Relaxed structures: R-3m CuFeO2(01-12) on Fm-3m MgO(100)

1 cell of CuFeO2(01-12) on 4 of MgO(100), with [2-1-10] along [011]; the film is strained by −1.4% and −1.4% in the plane and +2.7% along its normal. The learned potential PET-MAD placed the film on the substrate, for up to three pairs of terminations. DFT then relaxed up to 6 Å on each side of the interface, with the rest of the substrate held and the rest of the film rigid, and the same atoms of each slab alone.

The interface (18 Cu, 18 Fe, 36 Mg and 72 O atoms), relaxed in r2SCAN+rVV10:
144
Lattice="2.9591 0 0 0 11.8363 0 0 0 53.76" pbc="T T F"
Mg 2.956 0 7.08
O 1.477 1.479 7.065
Mg 2.956 2.959 7.08
O 1.477 4.438 7.065
Mg 2.956 5.918 7.08
O 1.477 7.397 7.065
Mg 2.956 8.877 7.08
O 1.477 10.357 7.065
O 2.956 0 9.188
Mg 1.477 1.479 9.169
O 2.956 2.959 9.188
Mg 1.477 4.439 9.169
O 2.956 5.918 9.188
Mg 1.477 7.397 9.169
O 2.956 8.877 9.188
Mg 1.477 10.357 9.169
Mg 2.957 0 11.263
O 1.478 1.479 11.281
Mg 2.957 2.959 11.263
O 1.478 4.438 11.281
Mg 2.957 5.918 11.263
O 1.478 7.397 11.281
Mg 2.957 8.877 11.263
O 1.478 10.356 11.281
O 0 0 13.363
Mg 1.48 1.48 13.363
O 0 2.959 13.363
Mg 1.48 4.439 13.363
O 0 5.918 13.363
Mg 1.48 7.398 13.363
O 0 8.877 13.363
Mg 1.48 10.357 13.363
Mg 0 0 15.456
O 1.48 1.48 15.456
Mg 0 2.959 15.456
O 1.48 4.439 15.456
Mg 0 5.918 15.456
O 1.48 7.398 15.456
Mg 0 8.877 15.456
O 1.48 10.357 15.456
O 0 0 17.548
Mg 1.48 1.48 17.548
O 0 2.959 17.548
Mg 1.48 4.439 17.548
O 0 5.918 17.548
Mg 1.48 7.398 17.548
O 0 8.877 17.548
Mg 1.48 10.357 17.548
O 1.481 1.48 19.641
Mg 0.002 2.963 19.641
O 1.481 4.435 19.633
Mg 0.002 5.911 19.639
O 1.481 7.398 19.641
Mg 0.002 8.881 19.641
O 1.481 10.353 19.633
Mg 0.002 11.829 19.639
Mg 1.483 1.47 21.72
O 0.003 2.977 21.739
Mg 1.483 4.44 21.738
O 0.003 5.894 21.72
Mg 1.483 7.388 21.72
O 0.003 8.895 21.739
Mg 1.483 10.358 21.738
O 0.003 11.812 21.72
O 1.484 1.45 23.743
O 1.484 7.368 23.744
Mg 0.004 0.046 23.826
Mg 0.004 2.881 23.831
Mg 0.004 5.964 23.826
Mg 0.004 8.799 23.831
O 1.484 4.487 23.934
O 1.484 10.405 23.934
O 0.006 3.042 25.809
O 0.006 8.961 25.809
Fe 1.486 4.248 26.082
Fe 1.486 10.166 26.082
Cu 0.007 1.408 26.527
O 0.007 5.533 26.526
Cu 0.007 7.326 26.527
O 0.007 11.451 26.526
O 1.486 3.863 28.116
O 1.487 9.781 28.116
Fe 0.007 5.082 28.608
Fe 0.007 11.001 28.608
Cu 1.487 2.134 28.651
Cu 1.487 8.052 28.651
O 1.487 0.405 29.168
O 1.487 6.323 29.168
O 0.006 4.558 30.587
O 0.006 10.476 30.587
Cu 0.006 2.854 31.145
Fe 1.485 5.812 31.145
Cu 0.006 8.772 31.145
Fe 1.485 11.731 31.145
O 0.006 1.041 31.644
O 0.006 6.959 31.644
O 1.485 5.407 33.202
O 1.485 11.325 33.202
Fe 0.005 0.635 33.701
Cu 1.486 3.595 33.701
Fe 0.005 6.553 33.701
Cu 1.486 9.513 33.701
O 1.486 1.782 34.2
O 1.486 7.7 34.2
O 0.005 0.23 35.758
O 0.005 6.148 35.758
Fe 1.485 1.375 36.256
Cu 0.006 4.335 36.257
Fe 1.485 7.294 36.256
Cu 0.006 10.253 36.257
O 0.006 2.522 36.755
O 0.006 8.441 36.755
O 1.485 0.97 38.313
O 1.485 6.888 38.313
Fe 0.005 2.116 38.812
Cu 1.486 5.076 38.812
Fe 0.005 8.034 38.812
Cu 1.486 10.994 38.812
O 1.486 3.263 39.311
O 1.486 9.181 39.311
O 0.005 1.711 40.869
O 0.005 7.629 40.869
Fe 1.485 2.857 41.367
Cu 0.006 5.816 41.367
Fe 1.485 8.775 41.367
Cu 0.006 11.734 41.367
O 0.006 4.003 41.867
O 0.006 9.922 41.867
O 1.485 2.361 43.31
O 1.485 8.278 43.31
Cu 1.487 0.593 43.778
Fe 0.005 3.523 43.846
Cu 1.487 6.51 43.778
Fe 0.005 9.441 43.846
O 1.486 4.747 44.288
O 1.486 10.666 44.286
O 0.006 3.137 45.83
O 0.006 9.054 45.831
Cu 0.007 1.325 46.247
Fe 1.484 4.487 46.211
Cu 0.007 7.243 46.247
Fe 1.484 10.405 46.21
O 0.005 5.484 46.82
O 0.005 11.403 46.82

The strained slab of R-3m CuFeO2(01-12) alone (18 Cu, 18 Fe and 36 O atoms), relaxed in r2SCAN+rVV10:
72
Lattice="2.9591 0 0 0 11.8363 0 0 0 34.56" pbc="T T F"
O 0.003 3.097 6.645
O 0.003 9.016 6.645
Fe 1.483 4.151 7.237
Fe 1.483 10.069 7.237
Cu 0.004 1.397 7.263
Cu 0.004 7.315 7.263
O 0.003 5.535 7.632
O 0.003 11.453 7.632
O 1.483 3.837 9.177
O 1.483 9.755 9.177
Fe 0.003 5.121 9.637
Fe 0.003 11.039 9.637
Cu 1.483 2.12 9.702
Cu 1.483 8.038 9.702
O 1.483 0.399 10.207
O 1.483 6.317 10.207
O 0.003 4.55 11.62
O 0.003 10.468 11.62
Cu 0.003 2.843 12.172
Fe 1.482 5.802 12.172
Cu 0.003 8.761 12.172
Fe 1.482 11.72 12.172
O 0.003 1.031 12.671
O 0.003 6.949 12.671
O 1.482 5.397 14.229
O 1.482 11.315 14.229
Fe 0.003 0.624 14.727
Cu 1.483 3.584 14.727
Fe 0.003 6.542 14.727
Cu 1.483 9.502 14.727
O 1.483 1.771 15.226
O 1.483 7.689 15.226
O 0.003 0.219 16.784
O 0.003 6.137 16.784
Fe 1.482 1.365 17.283
Cu 0.003 4.325 17.283
Fe 1.482 7.283 17.283
Cu 0.003 10.243 17.283
O 0.003 2.512 17.782
O 0.003 8.43 17.782
O 1.482 0.96 19.34
O 1.482 6.878 19.34
Fe 0.003 2.106 19.838
Cu 1.483 5.065 19.838
Fe 0.003 8.024 19.838
Cu 1.483 10.983 19.838
O 1.483 3.252 20.337
O 1.483 9.171 20.337
O 0.003 1.7 21.895
O 0.003 7.619 21.895
Fe 1.482 2.846 22.394
Cu 0.003 5.806 22.394
Fe 1.482 8.764 22.394
Cu 0.003 11.724 22.394
O 0.003 3.993 22.893
O 0.003 9.911 22.893
O 1.482 2.35 24.336
O 1.482 8.268 24.337
Cu 1.484 0.582 24.804
Cu 1.484 6.499 24.805
Fe 0.002 3.513 24.872
Fe 0.002 9.431 24.872
O 1.483 4.736 25.314
O 1.483 10.655 25.313
O 0.003 3.126 26.857
O 0.003 9.043 26.857
Fe 1.481 4.476 27.237
Fe 1.481 10.394 27.236
Cu 0.004 1.315 27.273
Cu 0.004 7.232 27.274
O 0.002 5.473 27.846
O 0.002 11.393 27.846
